Relaxed structures: Cmc21 Cs2S3(010) on Cmc21 SrBi2Ta2O9(100)

1 cell of Cs2S3(010) on 2 of SrBi2Ta2O9(100), with [100] along [01-1]; the film is strained by +1.9% and −2.1% in the plane and +0.0% along its normal. The learned potential PET-MAD placed the film on the substrate, for up to three pairs of terminations. DFT then relaxed up to 6 Å on each side of the interface, with the rest of the substrate held and the rest of the film rigid, and the same atoms of each slab alone.

The interface (16 Bi, 16 Cs, 72 O, 24 S, 8 Sr and 16 Ta atoms), relaxed in r2SCAN+rVV10:
152
Lattice="5.518 5.5331 0 -5.518 5.5331 0 0 0 60.48" pbc="T T F"
O -1.363 5.213 6.662
O 4.155 5.213 6.662
O -4.125 5.875 6.662
O 1.393 5.875 6.662
Bi -0.221 0.95 7.771
Bi -2.981 4.596 7.76
Bi 2.537 4.596 7.76
Bi -0.221 6.483 7.771
O 0.115 4.758 9.072
O -2.646 6.312 9.072
O 2.872 6.312 9.072
O 0.115 10.291 9.072
O -1.224 2.709 10.812
O 1.533 2.82 10.818
O -1.224 8.242 10.812
O 1.533 8.353 10.818
Ta 0.074 4.178 10.872
Ta -2.684 6.886 10.874
Ta 2.834 6.886 10.874
Ta 0.074 9.712 10.872
O -1.313 5.49 11.333
O 4.205 5.49 11.333
O -4.073 5.575 11.332
O 1.445 5.575 11.332
Sr 0.033 1.392 12.95
O 0.132 3.922 12.95
Sr -2.725 4.141 12.95
Sr 2.792 4.141 12.95
Sr 0.034 6.925 12.95
O -2.627 7.144 12.95
O 2.891 7.144 12.95
O 0.132 9.455 12.95
O -1.349 5.449 14.662
O 4.169 5.449 14.662
O -4.108 5.617 14.662
O 1.41 5.617 14.662
O -1.154 2.648 15.051
O 1.605 2.885 15.051
Ta 0.073 4.16 15.051
Ta -2.685 6.906 15.051
Ta 2.832 6.906 15.051
O -1.154 8.182 15.051
O 1.605 8.418 15.051
Ta 0.073 9.693 15.051
O 0.152 4.501 16.9
O -2.607 6.566 16.9
O 2.911 6.565 16.9
O 0.152 10.034 16.9
Bi -0.213 1.216 17.894
Bi -2.972 4.317 17.894
Bi 2.546 4.317 17.894
Bi -0.213 6.749 17.894
O -1.463 2.712 19.106
O 1.296 2.821 19.106
O -1.463 8.245 19.106
O 1.296 8.354 19.106
O -1.463 5.478 19.171
O 4.055 5.479 19.171
O -4.222 5.588 19.171
O 1.296 5.588 19.171
Bi -0.213 3.983 20.382
Bi -2.972 7.083 20.382
Bi 2.546 7.083 20.382
Bi -0.213 9.516 20.382
O 0.152 1.734 21.377
O -2.607 3.799 21.377
O 2.911 3.799 21.377
O 0.152 7.267 21.377
Ta 0.074 1.393 23.225
Ta -2.685 4.14 23.225
Ta 2.833 4.14 23.225
O -1.154 5.415 23.226
O 4.364 5.415 23.226
O -3.913 5.651 23.226
O 1.605 5.651 23.226
Ta 0.073 6.926 23.225
O -1.349 2.682 23.614
O 1.41 2.851 23.614
O -1.349 8.215 23.614
O 1.41 8.384 23.614
O 0.132 1.156 25.327
Sr 0.033 4.158 25.327
O -2.627 4.377 25.327
O 2.891 4.378 25.327
O 0.132 6.689 25.327
Sr -2.725 6.908 25.327
Sr 2.792 6.908 25.327
Sr 0.034 9.691 25.327
O -1.323 2.708 27.01
O 1.451 2.806 26.972
O 1.411 8.364 27.024
O -1.337 8.243 27.098
O 1.552 5.608 27.327
Ta 0.1 1.387 27.39
Ta 2.826 4.166 27.388
O -1.205 5.467 27.435
O 4.312 5.459 27.41
O -3.963 5.597 27.437
Ta 0.085 6.906 27.384
Ta -2.662 4.1 27.492
O 0.16 1.826 29.228
O -2.696 3.725 29.299
O 2.651 3.863 29.265
O 0.219 7.208 29.282
Bi -2.726 7.514 30.206
Bi 0.531 8.964 30.375
Bi -0.591 2.787 30.951
O -1.284 8.43 31.415
Bi 2.173 5.919 31.548
O 4.155 6.45 31.479
O 1.348 2.314 31.681
O 1.6 7.914 31.833
Cs -5.089 5.521 33.551
Cs -1.175 7.031 33.863
S 2.195 5.705 34.245
S -0.4 3.54 34.37
S 1.614 3.758 34.74
S -3.641 3.838 36.074
S -3.277 5.841 36.537
S -0.124 8.959 36.515
Cs -1.163 1.278 37.054
Cs 0.133 5.443 37.418
Cs -2.598 8.271 38.995
Cs -3.864 3.976 39.381
S -0.543 3.059 40.085
S 2.658 6.151 40.103
S -0.868 1.051 40.535
S -0.865 6.581 41.464
S -2.862 6.157 41.891
S -0.54 8.589 41.917
Cs 1.654 3.977 42.617
Cs -2.599 2.74 43.006
Cs -5.357 5.504 44.471
Cs -1.105 6.742 44.857
S -0.101 3.384 45.579
S 2.216 5.826 45.56
S 1.891 3.817 46.01
S -3.624 3.814 46.94
S -3.299 5.823 47.392
S -0.103 8.924 47.367
Cs -1.105 1.211 48.092
Cs 0.16 5.507 48.482
Cs -2.549 8.236 49.958
Cs -3.893 4.021 50.307
S -0.498 3.037 51.056
S 2.623 6.173 51.088
S -0.88 1.028 51.505
S -0.854 6.528 52.439
S -2.864 6.166 52.848
S -0.497 8.533 52.884
Cs 1.755 3.887 53.581
Cs -2.714 2.871 53.8

The strained slab of Cmc21 Cs2S3(010) alone (16 Cs and 24 S atoms), relaxed in r2SCAN+rVV10:
40
Lattice="5.518 5.5331 0 -5.518 5.5331 0 0 0 33.6" pbc="T T F"
Cs 0.066 0.081 6.787
Cs -1.001 6.655 6.978
S 2.263 5.78 7.65
S -0.098 3.403 7.668
S 1.913 3.77 8.094
S -3.624 3.771 9.041
S -3.248 5.782 9.488
S -0.123 8.929 9.463
Cs -1.118 1.254 10.222
Cs 0.23 5.457 10.569
Cs -2.587 8.261 12.056
Cs -3.853 3.966 12.442
S -0.533 3.049 13.146
S 2.668 6.141 13.165
S -0.857 1.041 13.596
S -0.855 6.571 14.525
S -2.851 6.148 14.952
S -0.529 8.58 14.977
Cs 1.664 3.967 15.678
Cs -2.589 2.73 16.067
Cs -5.346 5.495 17.532
Cs -1.094 6.732 17.918
S -0.091 3.375 18.64
S 2.226 5.816 18.621
S 1.902 3.807 19.071
S -3.614 3.805 20.001
S -0.092 8.914 20.428
S -3.288 5.813 20.453
Cs -1.095 1.201 21.153
Cs 0.17 5.497 21.543
Cs -2.538 8.226 23.019
Cs -3.882 4.011 23.368
S -0.488 3.027 24.117
S 2.634 6.163 24.149
S -0.869 1.018 24.566
S -0.843 6.518 25.5
S -2.853 6.157 25.909
S -0.486 8.523 25.945
Cs 1.766 3.877 26.642
Cs -2.703 2.861 26.861
